Relaxed structures: Fm-3m TiN(100) on I4/mmm Nd2O2Te(103)

12 cells of TiN(100) on 3 of Nd2O2Te(103), with [051] along [3-3-1]; the film is strained by +1.4% and −1.5% in the plane and +0.2% along its normal. The learned potential PET-MAD placed the film on the substrate, for up to three pairs of terminations. DFT then relaxed up to 6 Å on each side of the interface, with the rest of the substrate held and the rest of the film rigid, and the same atoms of each slab alone.

The interface (72 N, 42 Nd, 42 O, 21 Te and 72 Ti atoms), relaxed in r2SCAN+rVV10:
249
Lattice="-6.0684 -8.8423 0 6.0684 -8.8423 0 0 0 46.08" pbc="T T F"
O -2.021 -13.701 6.943
O 2.025 -13.701 6.943
O 0.002 -4.859 6.943
Te -2.028 -9.899 7.64
Te 2.017 -9.899 7.64
Te -0.006 -1.057 7.64
Nd -0.004 -12.819 7.664
Nd -4.047 -7.117 7.657
Nd -0.002 -7.117 7.657
Nd 4.044 -7.117 7.657
Nd -2.027 -3.977 7.664
Nd 2.019 -3.977 7.664
O 0 -15.043 8.419
O -2.023 -6.2 8.419
O 2.023 -6.2 8.419
O -4.045 -7.539 9.931
O 0.001 -7.539 9.931
O 4.046 -7.539 9.931
Te -2.022 -12.67 10.626
Te 2.023 -12.67 10.626
Nd -4.047 -9.836 10.559
Nd -0.002 -9.836 10.559
Nd 4.044 -9.836 10.559
Te 0.001 -3.827 10.626
Nd 0 -15.515 10.78
Nd -2.023 -6.673 10.78
Nd 2.023 -6.673 10.78
O -2.023 -8.934 11.415
O 2.023 -8.934 11.415
O 0 -0.091 11.415
O -4.046 -10.306 12.934
O 0 -10.306 12.934
O 4.046 -10.306 12.934
Nd 0 -12.542 13.606
Nd -2.023 -3.699 13.606
Nd 2.023 -3.699 13.606
Nd -2.023 -9.458 13.734
Nd 2.023 -9.458 13.734
Te -4.046 -6.579 13.67
Te 0 -6.579 13.67
Te 4.046 -6.579 13.67
Nd 0 -0.616 13.734
O -2.023 -11.694 14.405
O 2.023 -11.694 14.405
O 0 -2.852 14.405
O 0 -13.082 15.877
O -2.023 -4.24 15.877
O 2.023 -4.24 15.877
Nd 0 -15.318 16.548
Nd -2.023 -6.476 16.548
Nd 2.023 -6.476 16.548
Te -4.046 -9.355 16.612
Te 0 -9.355 16.612
Te 4.046 -9.355 16.612
Nd -2.023 -12.235 16.676
Nd 2.023 -12.235 16.676
Nd 0 -3.393 16.676
O -2.023 -14.471 17.348
O 2.023 -14.471 17.348
O 0 -5.628 17.348
O 0 -15.859 18.819
O -2.023 -7.016 18.819
O 2.023 -7.016 18.819
Nd -2.023 -9.252 19.491
Nd 2.023 -9.252 19.491
Nd 0 -0.41 19.491
Te 0 -12.132 19.555
Nd -4.046 -6.169 19.619
Nd 0 -6.169 19.619
Nd 4.046 -6.169 19.619
Te -2.023 -3.289 19.555
Te 2.023 -3.289 19.555
O -4.046 -8.405 20.29
O 0 -8.405 20.29
O 4.046 -8.405 20.29
O -2.024 -9.817 21.761
O 2.022 -9.817 21.761
O 0 -0.998 21.757
Nd -2.023 -12.057 22.422
Nd 2.021 -12.058 22.423
Nd -0.001 -3.233 22.433
Te -0.001 -14.933 22.539
Nd -4.049 -8.98 22.575
Nd 4.048 -8.981 22.575
Nd -0.001 -8.943 22.562
Te -2.011 -6.079 22.56
Te 2.009 -6.079 22.561
O -4.057 -11.242 23.236
O -0.001 -11.188 23.218
O 4.054 -11.243 23.236
O -1.986 -12.61 24.699
O 1.981 -12.611 24.7
O -0.001 -3.855 24.782
Te -2.111 -8.852 25.416
Te 2.109 -8.854 25.415
Nd -4.131 -6.035 25.449
Nd 4.125 -6.035 25.449
Te -0.003 -0.088 25.396
Nd -4.024 -11.808 25.493
Nd 4.021 -11.812 25.494
Nd -0.002 -11.699 25.453
Nd 0 -6.022 25.485
O -0.005 -13.896 26.241
O -2.2 -5.163 26.22
O 2.197 -5.159 26.224
N -1.6 -15.284 28.197
N 1.575 -15.284 28.2
Ti -0.012 -13.779 28.269
N -1.53 -12.283 28.26
N 1.503 -12.283 28.261
N -1.516 -3.42 28.314
N 1.488 -3.421 28.313
Ti -0.013 -16.801 28.399
N -4.533 -9.375 28.418
N 4.506 -9.374 28.417
N -1.465 -6.449 28.432
N 1.435 -6.449 28.427
Ti -2.918 -4.961 28.364
Ti 2.891 -4.962 28.358
N -1.494 -9.386 28.503
N 1.465 -9.385 28.501
Ti -2.983 -7.936 28.484
Ti 2.955 -7.936 28.48
Ti -0.013 -1.97 28.527
Ti -3.008 -10.801 28.566
Ti -0.015 -10.809 28.618
Ti 2.98 -10.801 28.564
Ti -0.015 -7.923 28.596
Ti -0.016 -4.923 28.586
N -0.014 -16.721 30.443
Ti -1.534 -15.248 30.426
Ti 1.506 -15.248 30.428
N -0.014 -13.807 30.413
N 3.016 -4.955 30.45
Ti -1.538 -12.377 30.489
Ti 1.51 -12.376 30.489
N -3.046 -10.851 30.521
N -0.014 -10.866 30.544
N 3.017 -10.85 30.52
Ti -4.566 -9.342 30.526
Ti 4.538 -9.341 30.524
N -3.051 -7.888 30.493
N -0.014 -7.894 30.549
N 3.023 -7.888 30.492
Ti -1.553 -6.412 30.543
Ti 1.525 -6.411 30.541
N -3.044 -4.954 30.451
N -0.014 -4.94 30.525
Ti -1.553 -3.466 30.516
Ti 1.525 -3.467 30.516
N -0.014 -1.994 30.503
Ti -1.549 -9.373 30.59
Ti 1.521 -9.373 30.589
Ti -0.014 -16.733 32.558
N -1.529 -15.265 32.598
N 1.501 -15.265 32.599
Ti -0.014 -13.8 32.556
N -1.531 -12.329 32.618
N 1.503 -12.329 32.618
Ti -3.048 -10.85 32.593
Ti -0.014 -10.859 32.604
Ti 3.02 -10.85 32.592
N -4.566 -9.369 32.638
N 4.538 -9.369 32.637
Ti -3.054 -7.895 32.586
Ti -0.014 -7.905 32.619
Ti 3.026 -7.895 32.585
N -1.532 -6.422 32.644
N 1.505 -6.422 32.643
Ti -3.057 -4.952 32.571
Ti 3.029 -4.952 32.571
Ti -0.014 -4.946 32.591
N -1.533 -3.479 32.634
N 1.505 -3.479 32.634
Ti -0.014 -1.999 32.589
N -1.532 -9.376 32.668
N 1.504 -9.375 32.667
N -0.012 -16.743 34.704
Ti -1.532 -15.268 34.733
Ti 1.502 -15.268 34.733
N -0.012 -13.796 34.704
Ti -1.532 -12.321 34.733
Ti 1.502 -12.321 34.733
N -3.047 -10.848 34.704
N -0.012 -10.848 34.704
N 3.022 -10.848 34.704
Ti -4.566 -9.373 34.733
Ti -1.532 -9.373 34.733
Ti 1.502 -9.373 34.733
Ti 4.537 -9.373 34.733
N -3.047 -7.901 34.704
N -0.012 -7.901 34.704
N 3.022 -7.901 34.704
Ti -1.532 -6.426 34.733
Ti 1.502 -6.426 34.733
N -3.047 -4.953 34.704
N -0.012 -4.953 34.704
N 3.022 -4.953 34.704
Ti -1.532 -3.478 34.733
Ti 1.502 -3.478 34.733
N -0.012 -2.006 34.704
Ti -0.014 -16.744 36.814
N -1.529 -15.27 36.834
N 1.505 -15.27 36.834
Ti -0.014 -13.796 36.814
N -1.529 -12.322 36.834
N 1.505 -12.322 36.834
Ti -3.048 -10.849 36.814
Ti -0.014 -10.849 36.814
Ti 3.02 -10.849 36.814
N -4.563 -9.375 36.834
N -1.529 -9.375 36.834
N 1.505 -9.375 36.834
N 4.539 -9.375 36.834
Ti -3.048 -7.901 36.814
Ti -0.014 -7.901 36.814
Ti 3.02 -7.901 36.814
N -1.529 -6.427 36.834
N 1.505 -6.427 36.834
Ti -3.048 -4.954 36.814
Ti -0.014 -4.954 36.814
Ti 3.02 -4.954 36.814
N -1.529 -3.48 36.834
N 1.505 -3.48 36.834
Ti -0.014 -2.006 36.814
Ti -1.529 -15.27 38.815
Ti 1.505 -15.27 38.815
Ti -1.529 -12.323 38.815
Ti 1.505 -12.323 38.815
Ti -4.563 -9.375 38.815
Ti -1.529 -9.375 38.815
Ti 1.505 -9.375 38.815
Ti 4.539 -9.375 38.815
Ti -1.529 -6.428 38.815
Ti 1.505 -6.428 38.815
Ti -1.529 -3.48 38.815
Ti 1.505 -3.48 38.815
N -0.01 -16.742 38.998
N -0.01 -13.795 38.998
N -3.045 -10.847 38.998
N -0.01 -10.847 38.998
N 3.024 -10.847 38.998
N -3.045 -7.9 38.998
N -0.01 -7.9 38.998
N 3.024 -7.9 38.998
N -3.045 -4.952 38.998
N -0.01 -4.952 38.998
N 3.024 -4.952 38.998
N -0.01 -2.005 38.998

The strained slab of Fm-3m TiN(100) alone (72 N and 72 Ti atoms), relaxed in r2SCAN+rVV10:
144
Lattice="-6.0684 -8.8423 0 6.0684 -8.8423 0 0 0 24" pbc="T T F"
N -1.532 -15.334 6.688
N 1.502 -15.334 6.688
N -1.532 -12.387 6.688
N 1.502 -12.387 6.688
N -4.566 -9.439 6.688
N -1.532 -9.439 6.688
N 1.502 -9.439 6.688
N 4.536 -9.439 6.688
N -1.532 -6.492 6.688
N 1.502 -6.492 6.688
N -1.532 -3.545 6.688
N 1.502 -3.544 6.688
Ti -0.015 -16.808 6.859
Ti -0.015 -13.86 6.859
Ti -3.049 -10.913 6.859
Ti -0.015 -10.913 6.859
Ti 3.019 -10.913 6.859
Ti -3.049 -7.966 6.859
Ti -0.015 -7.966 6.859
Ti 3.019 -7.966 6.859
Ti -3.049 -5.018 6.859
Ti -0.015 -5.018 6.859
Ti 3.019 -5.018 6.859
Ti -0.015 -2.071 6.859
N -0.015 -16.808 8.832
N -0.015 -13.86 8.832
N -3.049 -10.913 8.832
N -0.015 -10.913 8.832
N 3.019 -10.913 8.832
N -3.049 -7.965 8.832
N -0.015 -7.965 8.832
N 3.019 -7.965 8.832
N -3.049 -5.018 8.832
N -0.015 -5.018 8.832
N 3.019 -5.018 8.832
N -0.015 -2.071 8.832
Ti -1.532 -15.334 8.869
Ti 1.502 -15.334 8.868
Ti -1.532 -12.386 8.869
Ti 1.502 -12.386 8.868
Ti -4.566 -9.439 8.868
Ti -1.532 -9.439 8.869
Ti 1.502 -9.439 8.869
Ti 4.537 -9.439 8.868
Ti -1.532 -6.492 8.869
Ti 1.502 -6.492 8.869
Ti -1.532 -3.544 8.868
Ti 1.502 -3.544 8.869
Ti -0.014 -16.808 10.918
Ti -0.015 -13.86 10.918
Ti -3.049 -10.913 10.918
Ti -0.015 -10.913 10.918
Ti 3.019 -10.913 10.918
Ti -3.049 -7.965 10.918
Ti -0.015 -7.965 10.918
Ti 3.019 -7.965 10.918
Ti -3.049 -5.018 10.918
Ti -0.015 -5.018 10.918
Ti 3.019 -5.018 10.918
Ti -0.015 -2.07 10.918
N -1.532 -15.334 10.978
N 1.502 -15.334 10.978
N -1.532 -12.387 10.978
N 1.502 -12.386 10.978
N -4.566 -9.439 10.978
N -1.532 -9.439 10.978
N 1.502 -9.439 10.978
N 4.537 -9.439 10.978
N -1.532 -6.492 10.978
N 1.502 -6.492 10.978
N -1.532 -3.544 10.978
N 1.502 -3.544 10.978
N -0.013 -16.808 13.045
N -0.014 -13.86 13.045
N -3.048 -10.913 13.045
N -0.013 -10.913 13.045
N 3.021 -10.913 13.045
N -3.048 -7.965 13.045
N -0.013 -7.965 13.045
N 3.021 -7.965 13.045
N -3.048 -5.018 13.045
N -0.014 -5.018 13.045
N 3.021 -5.018 13.045
N -0.014 -2.071 13.045
Ti -1.533 -15.333 13.074
Ti 1.501 -15.333 13.074
Ti -1.533 -12.386 13.074
Ti 1.501 -12.386 13.074
Ti -4.567 -9.438 13.074
Ti -1.533 -9.438 13.074
Ti 1.501 -9.438 13.074
Ti 4.535 -9.438 13.074
Ti -1.533 -6.491 13.074
Ti 1.501 -6.491 13.074
Ti -1.533 -3.543 13.074
Ti 1.501 -3.543 13.074
Ti -0.015 -16.808 15.155
N -1.53 -15.335 15.175
N 1.504 -15.335 15.175
Ti -0.015 -13.861 15.155
N -1.53 -12.387 15.175
N 1.504 -12.387 15.175
Ti -3.05 -10.914 15.155
Ti -0.015 -10.914 15.155
Ti 3.019 -10.914 15.155
N -4.564 -9.44 15.175
N -1.53 -9.44 15.175
N 1.504 -9.44 15.175
N 4.538 -9.44 15.175
Ti -3.049 -7.966 15.155
Ti -0.015 -7.966 15.155
Ti 3.019 -7.966 15.155
N -1.53 -6.492 15.175
N 1.504 -6.492 15.175
Ti -3.05 -5.019 15.155
Ti -0.015 -5.019 15.155
Ti 3.019 -5.019 15.155
N -1.53 -3.545 15.175
N 1.504 -3.545 15.175
Ti -0.015 -2.071 15.155
Ti -1.53 -15.335 17.156
Ti 1.504 -15.335 17.156
Ti -1.53 -12.388 17.156
Ti 1.504 -12.388 17.156
Ti -4.564 -9.44 17.156
Ti -1.53 -9.44 17.156
Ti 1.504 -9.44 17.156
Ti 4.538 -9.44 17.156
Ti -1.53 -6.493 17.156
Ti 1.504 -6.493 17.156
Ti -1.53 -3.545 17.156
Ti 1.504 -3.545 17.156
N -0.012 -16.807 17.339
N -0.012 -13.86 17.339
N -3.046 -10.912 17.339
N -0.012 -10.912 17.339
N 3.023 -10.912 17.339
N -3.046 -7.965 17.339
N -0.012 -7.965 17.339
N 3.023 -7.965 17.339
N -3.046 -5.017 17.339
N -0.011 -5.017 17.339
N 3.023 -5.017 17.339
N -0.011 -2.07 17.339
